Relaxed structures from a DFT study of Na in place of Li at the 180° domain wall on (11-20) in R3c LiNbO3

They can include metastable forms and reference structures, such as a clean host or a free molecule. Learned potentials proposed many of the starting structures, and made any amorphous part.

The defect with the wall at one place (Li43NaNb44O132), relaxed in r2SCAN+rVV10:
220
Lattice="9.2254 2.9541 0 -9.2254 5.9081 0 4.6119 1.4767 28.1051" pbc="T T T"
O -1.568 2.261 0.29
O 3.052 4.901 0.336
O -6.181 5.214 0.29
O -1.56 7.855 0.336
O 3.15 2.049 0.618
O -1.463 5.004 0.618
Nb 4.096 3.545 1.238
Nb -0.516 6.499 1.237
Nb -2.808 3.519 1.301
Li 0.187 3.576 1.323
Li 7.053 3.582 1.289
Nb -7.42 6.472 1.3
Li -4.424 6.53 1.325
Li 2.442 6.535 1.289
O 5.473 4.987 1.954
O 0.86 7.941 1.954
O 5.455 2.274 2.203
O 0.842 5.228 2.201
O 0.881 1.938 2.252
O -3.73 4.891 2.254
O -1.418 3.4 2.815
O -6.031 6.354 2.814
O 3.19 3.757 2.922
O -1.423 6.712 2.921
O 7.787 3.509 3.15
O 3.175 6.462 3.151
Nb -0.522 2.039 3.816
Li 2.496 2.082 3.807
Nb -5.137 4.993 3.818
Li -2.116 5.036 3.808
Nb 1.776 4.996 3.824
Li 4.766 4.983 3.828
Nb -2.835 7.948 3.824
Li 0.155 7.937 3.829
O 0.887 3.489 4.491
O -3.726 6.443 4.492
O 0.88 0.768 4.714
O -3.732 3.724 4.719
O 5.52 3.395 4.825
O 0.907 6.35 4.822
O 3.209 4.881 5.388
O -1.403 7.835 5.387
O -1.414 2.259 5.461
O -6.027 5.211 5.46
O 3.194 2.015 5.702
O -1.419 4.97 5.703
Nb 1.767 0.584 6.373
Nb -2.838 3.531 6.371
Li 0.164 3.535 6.371
Nb 4.085 3.53 6.362
Li 7.087 3.536 6.365
Li -4.446 6.491 6.374
Nb -0.529 6.485 6.366
Li 2.472 6.493 6.362
O 5.509 4.972 7.04
O 0.897 7.925 7.039
O 0.888 1.925 7.349
O 5.507 2.248 7.277
O 0.895 5.193 7.266
O -3.712 4.874 7.362
O -1.411 3.4 7.936
O -6.024 6.352 7.929
O 3.209 3.718 8.02
O -1.413 6.683 8.015
O 7.812 3.498 8.26
O 3.203 6.444 8.26
Nb -0.539 2.06 8.933
Li 2.475 2.061 8.91
Nb 6.389 2.058 8.928
Nb -5.143 5.011 8.914
Li -2.136 5.016 8.913
Nb 1.777 4.997 8.915
Li 4.777 5.01 8.928
Li 0.17 7.972 8.931
O 0.89 3.486 9.595
O -3.715 6.445 9.587
O 10.131 3.759 9.805
O 5.502 6.682 9.843
O 5.513 3.404 9.919
O 0.874 6.325 9.876
O 3.205 4.869 10.49
O -1.408 7.827 10.473
O 7.798 5.199 10.59
O 3.222 8.171 10.571
O 3.208 2.014 10.805
O -1.424 4.95 10.796
Nb 4.096 3.531 11.479
Li 7.086 3.508 11.489
Li 0.18 3.55 11.501
Nb 11.028 3.551 11.452
Li -4.414 6.507 11.488
Nb -0.539 6.465 11.456
Li 2.449 6.494 11.468
Nb 6.388 6.479 11.487
O 0.919 7.903 11.97
O 5.478 4.987 12.162
O 5.502 2.279 12.4
O 0.872 5.243 12.409
O 0.857 1.878 12.5
O -3.744 4.871 12.495
O -1.432 3.44 13.066
O 3.16 3.723 13.114
O -6.073 6.351 13.067
O -1.465 6.703 13.083
O 7.764 3.535 13.385
O 3.14 6.473 13.375
Li 2.469 2.074 14.025
Nb 8.696 5.033 14.046
Li -2.113 5.066 14.014
Na 0.311 7.987 14.027
Nb 4.109 7.953 14.032
Nb 6.41 2.071 14.079
Nb 1.817 4.984 14.065
Li 4.774 5.049 14.056
O 0.856 3.501 14.688
O -3.77 6.479 14.693
O 5.385 3.412 15.01
O 5.325 6.703 15.05
O 9.958 3.871 15.128
O 0.781 6.211 15.118
O 3.115 4.837 15.611
O -1.527 7.779 15.63
O 7.646 5.19 15.675
O 3.028 8.144 15.656
O 3.005 2.114 15.974
O -1.661 5.07 15.975
Li 8.287 3.544 16.627
Nb 4.322 3.605 16.646
Li 3.643 6.499 16.622
Nb 6.614 6.54 16.609
Nb 2.03 9.508 16.61
Li 1.297 3.567 16.666
Li -3.3 6.51 16.657
Nb -0.319 6.542 16.689
O 5.258 5.095 17.314
O 0.648 8.042 17.286
O 5.25 2.231 17.607
O 9.912 4.869 17.59
O 5.262 7.811 17.551
O 0.599 5.163 17.659
O 2.932 3.731 18.163
O -1.695 6.666 18.187
O 7.541 6.316 18.277
O 2.929 9.281 18.294
O 7.568 3.611 18.507
O 2.937 6.572 18.505
Li 3.627 2.096 19.168
Nb 6.637 2.14 19.179
Li -0.982 5.037 19.176
Nb 2.027 5.082 19.172
Li 5.959 5.091 19.191
Nb 8.96 5.084 19.197
Li 1.347 8.042 19.184
Nb 4.34 8.037 19.188
O 0.623 3.628 19.877
O -3.991 6.582 19.854
O 5.236 3.395 20.073
O 0.629 6.359 20.084
O 9.826 3.722 20.195
O 5.217 6.683 20.185
O 2.927 4.863 20.814
O 7.521 5.192 20.753
O -1.688 7.82 20.816
O 2.916 8.145 20.753
O 2.926 2.143 21.06
O -1.688 5.1 21.063
Li 1.35 3.586 21.747
Nb 4.341 3.59 21.738
Li 8.265 3.581 21.724
Li -3.262 6.539 21.74
Nb -0.266 6.545 21.736
Li 3.65 6.533 21.721
Nb 6.649 6.545 21.729
Nb 2.037 9.495 21.727
O 5.229 5.101 22.401
O 0.618 8.056 22.408
O 9.848 4.867 22.649
O 5.233 7.82 22.646
O 5.221 2.241 22.709
O 0.608 5.194 22.713
O 2.911 3.727 23.272
O -1.704 6.682 23.274
O 7.543 6.351 23.388
O 2.93 9.305 23.388
O 7.542 3.632 23.608
O 2.931 6.584 23.608
Li 3.657 2.138 24.272
Li 5.931 5.042 24.295
Li -0.955 5.092 24.271
Nb 2.038 5.083 24.279
Nb 8.948 5.086 24.285
Nb -2.574 8.036 24.278
Li 1.317 7.998 24.297
Nb 4.334 8.041 24.285
O 0.64 3.615 24.952
O -3.973 6.57 24.95
O 5.239 3.364 25.179
O 0.628 6.318 25.18
O 9.843 3.723 25.291
O 5.231 6.678 25.289
O 7.544 5.184 25.85
O 2.931 8.137 25.849
O 2.975 4.847 25.898
O -1.638 7.801 25.899
O 12.181 5.089 26.147
O 7.568 8.043 26.147
Li 1.373 3.54 26.812
Li 8.24 3.547 26.777
Nb 11.234 3.605 26.801
Li -3.24 6.494 26.812
Li 3.628 6.501 26.777
Nb 6.622 6.559 26.8
Nb 4.332 3.577 26.864
Nb -0.282 6.532 26.865
O 5.277 5.072 27.483
O 0.665 8.025 27.485
O 5.376 2.221 27.765
O 9.998 4.861 27.812
O 0.763 5.175 27.765
O 5.384 7.816 27.811

The defect with the wall at one place (Li43NaNb44O132), relaxed in r2SCAN+rVV10:
220
Lattice="9.2254 2.9541 0 -9.2254 5.9081 0 4.6119 1.4767 28.1051" pbc="T T T"
O -1.571 2.263 0.293
O 3.054 4.901 0.334
O -6.183 5.217 0.293
O -1.558 7.855 0.335
O 3.148 2.052 0.617
O -1.464 5.005 0.617
Nb 4.095 3.544 1.241
Nb -0.517 6.497 1.24
Nb -2.812 3.519 1.297
Li 0.184 3.574 1.323
Li 7.055 3.584 1.29
Nb -7.424 6.472 1.297
Li -4.427 6.528 1.325
Li 2.444 6.537 1.29
O 5.471 4.988 1.955
O 0.858 7.942 1.954
O 5.453 2.275 2.202
O 0.841 5.229 2.2
O 0.88 1.939 2.254
O -3.731 4.893 2.255
O -1.419 3.401 2.815
O -6.032 6.356 2.814
O 3.188 3.758 2.921
O -1.426 6.713 2.921
O 7.784 3.51 3.151
O 3.173 6.463 3.152
Nb -0.524 2.041 3.813
Li 2.491 2.082 3.806
Nb -5.138 4.996 3.816
Li -2.121 5.036 3.806
Nb 1.773 4.999 3.826
Li 4.766 4.987 3.828
Li 0.154 7.941 3.829
Nb -2.838 7.951 3.825
O 0.885 3.491 4.491
O -3.728 6.445 4.493
O 0.88 0.769 4.713
O -3.733 3.724 4.718
O 5.515 3.396 4.826
O 0.901 6.351 4.824
O 3.203 4.885 5.391
O -1.409 7.839 5.39
O -1.415 2.26 5.46
O -6.027 5.212 5.459
O 3.192 2.019 5.702
O -1.422 4.974 5.702
Nb 1.767 0.584 6.372
Nb -2.839 3.533 6.37
Li 0.159 3.534 6.371
Nb 4.08 3.535 6.364
Li 7.085 3.542 6.367
Li -4.452 6.49 6.375
Nb -0.535 6.49 6.368
Li 2.469 6.498 6.365
O 5.508 4.971 7.039
O 0.896 7.924 7.038
O 0.889 1.925 7.345
O 5.499 2.249 7.282
O 0.888 5.194 7.27
O -3.713 4.875 7.358
O -1.41 3.4 7.931
O -6.022 6.351 7.925
O 3.209 3.724 8.026
O -1.412 6.687 8.022
O 7.806 3.493 8.264
O 3.198 6.439 8.264
Nb -0.54 2.061 8.93
Li 2.48 2.062 8.91
Nb 6.382 2.06 8.928
Nb -5.143 5.01 8.915
Li -2.133 5.014 8.917
Nb 1.77 5 8.914
Li 4.785 5.01 8.926
Li 0.175 7.97 8.926
O 0.892 3.484 9.593
O -3.713 6.442 9.586
O 10.133 3.75 9.794
O 5.506 6.676 9.835
O 5.503 3.397 9.931
O 0.868 6.321 9.89
O 3.192 4.875 10.511
O -1.421 7.831 10.495
O 7.804 5.197 10.579
O 3.223 8.171 10.565
O 3.212 2.021 10.813
O -1.414 4.954 10.806
Nb 11.015 3.566 11.449
Li 0.157 3.539 11.499
Nb 4.084 3.55 11.488
Li 7.091 3.535 11.495
Li -4.441 6.489 11.483
Nb -0.544 6.481 11.463
Li 2.457 6.517 11.479
Nb 6.378 6.494 11.49
O 0.924 7.903 11.985
O 5.494 4.972 12.163
O 5.501 2.258 12.413
O 0.88 5.235 12.432
O 0.873 1.895 12.472
O -3.729 4.875 12.475
O -1.412 3.412 13.044
O -6.049 6.335 13.048
O -1.438 6.678 13.118
O 3.187 3.706 13.152
O 7.789 3.51 13.401
O 3.168 6.458 13.389
Li 2.454 2.01 14.076
Li -2.154 4.994 14.054
Nb 1.805 4.966 14.056
Li 4.821 5.025 14.091
Nb 8.677 5.026 14.064
Nb -2.831 7.95 14.053
Na 0.329 7.966 14.061
Nb 4.074 7.959 14.056
O 0.851 3.51 14.715
O -3.749 6.457 14.715
O 10.13 3.898 15.028
O 5.481 6.713 14.973
O 5.516 3.387 15.076
O 0.935 6.225 15.191
O 3.228 4.87 15.612
O -1.44 7.8 15.646
O 7.744 5.231 15.689
O 3.118 8.187 15.669
O -1.455 4.974 15.95
O 3.198 2.023 15.955
Li 2.509 6.512 16.549
Nb 4.124 3.518 16.608
Li 0.139 3.575 16.604
Li 7.114 3.558 16.573
Li -4.454 6.547 16.596
Nb -0.515 6.457 16.631
Nb 11.026 3.566 16.687
Nb 6.396 6.502 16.655
O 5.459 5.001 17.283
O 0.831 7.969 17.261
O 5.369 2.259 17.609
O 9.981 4.918 17.595
O 5.346 7.854 17.56
O 0.705 5.188 17.665
O 3.073 3.705 18.238
O 7.678 6.328 18.206
O 3.077 9.301 18.209
O -1.548 6.642 18.263
O 7.594 3.591 18.528
O 2.962 6.552 18.518
Nb 2.021 5.058 19.149
Li 3.682 2.07 19.205
Li -0.928 5.011 19.205
Li 5.936 5.029 19.231
Nb 8.926 5.092 19.22
Nb -2.589 8.02 19.157
Li 1.311 7.979 19.228
Nb 4.319 8.033 19.211
O 0.649 3.609 19.889
O -3.961 6.56 19.864
O 5.278 3.367 20.109
O 0.674 6.331 20.123
O 9.849 3.706 20.175
O 5.24 6.661 20.165
O 7.534 5.197 20.734
O 2.928 8.152 20.724
O 2.941 4.841 20.829
O -1.673 7.797 20.834
O 2.948 2.13 21.06
O -1.666 5.086 21.064
Nb 4.34 3.606 21.741
Li 8.245 3.566 21.718
Nb 11.253 3.605 21.723
Li 3.627 6.519 21.716
Li -3.253 6.565 21.745
Nb -0.268 6.56 21.743
Nb 6.643 6.562 21.734
Li 1.362 3.613 21.752
O 5.243 5.103 22.409
O 0.631 8.058 22.415
O 9.857 4.866 22.64
O 5.241 7.818 22.635
O 5.216 2.244 22.729
O 0.602 5.196 22.735
O 2.91 3.718 23.284
O -1.704 6.673 23.288
O 7.55 6.344 23.378
O 2.936 9.295 23.373
O 7.55 3.627 23.605
O 2.937 6.579 23.604
Li 3.665 2.133 24.266
Li 5.939 5.043 24.299
Li -0.945 5.089 24.269
Nb 2.035 5.081 24.273
Nb 8.95 5.082 24.287
Nb -2.577 8.036 24.272
Li 1.327 7.998 24.299
Nb 4.334 8.039 24.285
O 0.639 3.609 24.955
O -3.975 6.565 24.952
O 5.245 3.368 25.186
O 0.634 6.322 25.187
O 9.846 3.721 25.286
O 5.234 6.678 25.284
O 7.546 5.186 25.843
O 2.934 8.14 25.842
O 2.97 4.846 25.902
O -1.643 7.801 25.903
O 12.183 5.087 26.146
O 7.57 8.043 26.145
Li 1.37 3.544 26.813
Li 8.233 3.549 26.777
Nb 11.235 3.608 26.804
Li -3.242 6.498 26.811
Li 3.621 6.503 26.775
Nb 6.622 6.562 26.802
Nb 4.327 3.585 26.861
Nb -0.285 6.539 26.861
O 5.278 5.075 27.483
O 0.666 8.028 27.485
O 5.37 2.223 27.767
O 9.998 4.861 27.809
O 0.757 5.178 27.767
O 5.385 7.816 27.809
